Computed properties of TeAsI (C2)

This crystal was derived from TeAsI (P21/m; itself a constructed crystal) by rearranging the Te and I atoms into a pattern of space group P1.

How was it computed?
We optimised the atoms and lattice with plane-wave HSE06+D3 in VASP, keeping the symmetry. For comparison we relaxed it with r2SCAN+D3(BJ) (VASP).

Computing times, on virtual CPUs of a shared Intel Xeon server
Method | k-points | One run
HSE06+D3 (VASP) | 3×3×3 | 7 min on 16 CPUs
r2SCAN+D3(BJ) (VASP) | 4×4×4 | 6.3 min on 4 CPUs
LAK (VASP) | 4×4×4 | 4.8 min on 2 CPUs
MS1 (VASP) | 4×4×4 | 5.4 min on 2 CPUs
revPBE0 (VASP) | 2×2×2 | 2.7 min on 4 CPUs
One run is the wall time to compute the 12-atom cell from scratch, at fixed geometry with those k-points, plus any analysis of its bands, orbitals and charges, which differs between methods. Semilocal runs correct the energies, forces and stresses of HSE06+D3 (VASP) for a coarse k-mesh, and a single run's time leaves them out.

Spin-orbit coupling is left out of the properties listed below, though the crystal holds I and Te. The formation energy's elemental references include the I2 molecule. HSE06+D3 (VASP): In tests on layered crystals, this functional mostly had a layer's own lattice within 1%, but put the layers 2 to 3% too far apart.

Where are the atoms?
The crystal is monoclinic, C2 (No. 5), with a = 13.757 Å, b = 8.187 Å, c = 9.736 Å, β = 133.3°. Its sites are As 2a (0, 0.494, 0), 2a (0, 0.024, 0), 4c (0.2164, 0.271, 0.464); Te 4c (0.0391, 0.489, 0.329), 4c (0.1915, 0.253, 0.159); I 4c (0.0431, 0.989, 0.334), 4c (0.2165, 0.739, 0.157).

What does the calculation predict?
Property | Method and value
Band gap (eV) | HSE06+D3 gives 1.01, r2SCAN+D3(BJ) gives 0.70
Formation energy (eV/atom) | r2SCAN+D3(BJ) gives −0.157
Volume per atom (Å³) | HSE06+D3 gives 33.26, r2SCAN+D3(BJ) gives 33.02

In HSE06+D3 the gap is indirect. revPBE0 typically makes a semiconductor's gap 0.6 eV too wide. The hybrid revPBE0 in the program VASP disagrees on the band gap, giving 1.68 eV. Rev-vdW-DF2 in the program VASP disagrees on the band gap, giving 0.41 eV.

What is known of its stability?
At 0 K, the machine-learned potential MACE-MPA-0+D3(BJ) finds no imaginary vibration at the zone centre. In HSE06+D3 another ordering, of space group P21/m, lies 86 meV/atom lower.